Relaxed crystal structures

CoFe4Te4 (Pmm2), relaxed in r2SCAN:
{"group": "Pmm2", "cell": {"a": 5.559, "b": 5.637, "c": 6.385}, "sites": [["Co", "1a", 0, 0, 0], ["Fe", "4i", 0.2636, 0.2248, 0.2574], ["Te", "1a", 0, 0, 0.5491], ["Te", "1b", 0, 0.5, 0.9995], ["Te", "1c", 0.5, 0, 0.9471], ["Te", "1d", 0.5, 0.5, 0.5165]]}

Fe3CoSi4 (P21), relaxed in r2SCAN:
{"group": "P2_1", "cell": {"a": 6.234, "b": 4.409, "c": 6.242, "beta": 90.09}, "sites": [["Co", "2a", 0.1219, 0.139, 0.0146], ["Fe", "2a", 0.6244, 0.1368, 0.5118], ["Fe", "2a", 0.9879, 0.8622, 0.3753], ["Fe", "2a", 0.4865, 0.8615, 0.8738], ["Si", "2a", 0.6268, 0.8407, 0.2155], ["Si", "2a", 0.1256, 0.8438, 0.7159], ["Si", "2a", 0.2827, 0.1599, 0.3761], ["Si", "2a", 0.781, 0.1593, 0.8744]]}

Fe3CoSi4 (P3), relaxed in r2SCAN:
{"group": "P3", "cell": {"a": 6.246, "c": 7.676}, "sites": [["Co", "3d", 0.3537, 0.43, 0.287], ["Fe", "3d", 0.0234, 0.7607, 0.62], ["Fe", "3d", 0.6791, 0.088, 0.9512], ["Fe", "1a", 0, 0, 0.1391], ["Fe", "1c", "2/3", "1/3", 0.4678], ["Fe", "1b", "1/3", "2/3", 0.8112], ["Si", "1a", 0, 0, 0.8417], ["Si", "1c", "2/3", "1/3", 0.1751], ["Si", "1b", "1/3", "2/3", 0.512], ["Si", "3d", 0.9559, 0.2247, 0.3866], ["Si", "3d", 0.6284, 0.5632, 0.7125], ["Si", "3d", 0.2907, 0.898, 0.0562]]}

Fe10Co3Si11 (P3), relaxed in r2SCAN:
{"group": "P3", "cell": {"a": 6.257, "c": 7.763}, "sites": [["Co", "3d", 0.3558, 0.4239, 0.283], ["Fe", "3d", 0.0198, 0.7694, 0.6178], ["Fe", "3d", 0.6779, 0.085, 0.9478], ["Fe", "1a", 0, 0, 0.1416], ["Fe", "1c", "2/3", "1/3", 0.4648], ["Fe", "1b", "1/3", "2/3", 0.8225], ["Si", "1a", 0, 0, 0.8539], ["Si", "1c", "2/3", "1/3", 0.169], ["Fe", "1b", "1/3", "2/3", 0.5204], ["Si", "3d", 0.963, 0.2387, 0.3839], ["Si", "3d", 0.6206, 0.5578, 0.7069], ["Si", "3d", 0.2909, 0.9009, 0.0577]]}

Fe3CoSi4 (P1), relaxed in r2SCAN:
{"group": "P1", "cell": {"a": 6.246, "b": 6.272, "c": 7.649, "alpha": 89.99, "beta": 90.2, "gamma": 120.05}, "sites": [["Co", "1a", 0, 0, 0.139], ["Co", "1a", 0.3526, 0.4224, 0.2848], ["Co", "1a", 0.4038, 0.3136, 0.9553], ["Fe", "1a", 0.5765, 0.9229, 0.2905], ["Fe", "1a", 0.0798, 0.6511, 0.287], ["Fe", "1a", 0.0173, 0.7541, 0.6276], ["Fe", "1a", 0.2342, 0.2561, 0.6204], ["Fe", "1a", 0.7314, 0.9697, 0.6142], ["Fe", "1a", 0.6838, 0.0938, 0.9538], ["Fe", "1a", 0.9083, 0.5938, 0.9514], ["Fe", "1a", 0.665, 0.3327, 0.4733], ["Fe", "1a", 0.3252, 0.665, 0.8063], ["Si", "1a", -0.0071, 0.0008, 0.843], ["Si", "1a", 0.6698, 0.3342, 0.1775], ["Si", "1a", 0.3267, 0.6564, 0.5108], ["Si", "1a", 0.9589, 0.2349, 0.3858], ["Si", "1a", 0.7733, 0.7247, 0.387], ["Si", "1a", 0.2715, 0.0423, 0.3886], ["Si", "1a", 0.6186, 0.5603, 0.7175], ["Si", "1a", 0.4406, 0.0657, 0.7172], ["Si", "1a", 0.9265, 0.359, 0.7151], ["Si", "1a", 0.2918, 0.8971, 0.0552], ["Si", "1a", 0.1027, 0.3954, 0.0534], ["Si", "1a", 0.6033, 0.7104, 0.052]]}

Fe3CoSi4 (P31), relaxed in r2SCAN:
{"group": "P3_1", "cell": {"a": 6.255, "c": 7.654}, "sites": [["Co", "3a", 0.0189, 0.091, 0.287], ["Fe", "3a", 0.2409, 0.5923, 0.2845], ["Fe", "3a", 0.7384, 0.3114, 0.2884], ["Fe", "3a", 0.6682, 0.6608, 0.1383], ["Si", "3a", 0.662, 0.6657, 0.8419], ["Si", "3a", 0.6232, 0.8911, 0.3841], ["Si", "3a", 0.4371, 0.4022, 0.3881], ["Si", "3a", 0.9425, 0.709, 0.3863]]}

Hf2Fe3Co (P63/mmc), relaxed in r2SCAN:
{"group": "P6_3/mmc", "cell": {"a": 4.971, "c": 8.071}, "sites": [["Hf", "4f", "1/3", "2/3", 0.0604], ["Co", "2a", 0, 0, 0], ["Fe", "6h", 0.8326, 0.6652, 0.25]]}

Fe3CoSi4 (P3), relaxed in PBEsol:
{"group": "P3", "cell": {"a": 6.229, "c": 7.622}, "sites": [["Co", "3d", 0.3535, 0.4273, 0.287], ["Fe", "3d", 0.02, 0.7608, 0.6213], ["Fe", "3d", 0.681, 0.091, 0.9545], ["Fe", "1a", 0, 0, 0.1417], ["Fe", "1c", "2/3", "1/3", 0.4698], ["Fe", "1b", "1/3", "2/3", 0.8045], ["Si", "1a", 0, 0, 0.8429], ["Si", "1c", "2/3", "1/3", 0.1744], ["Si", "1b", "1/3", "2/3", 0.5093], ["Si", "3d", 0.9558, 0.2258, 0.3869], ["Si", "3d", 0.6226, 0.56, 0.7192], ["Si", "3d", 0.2867, 0.8954, 0.0517]]}
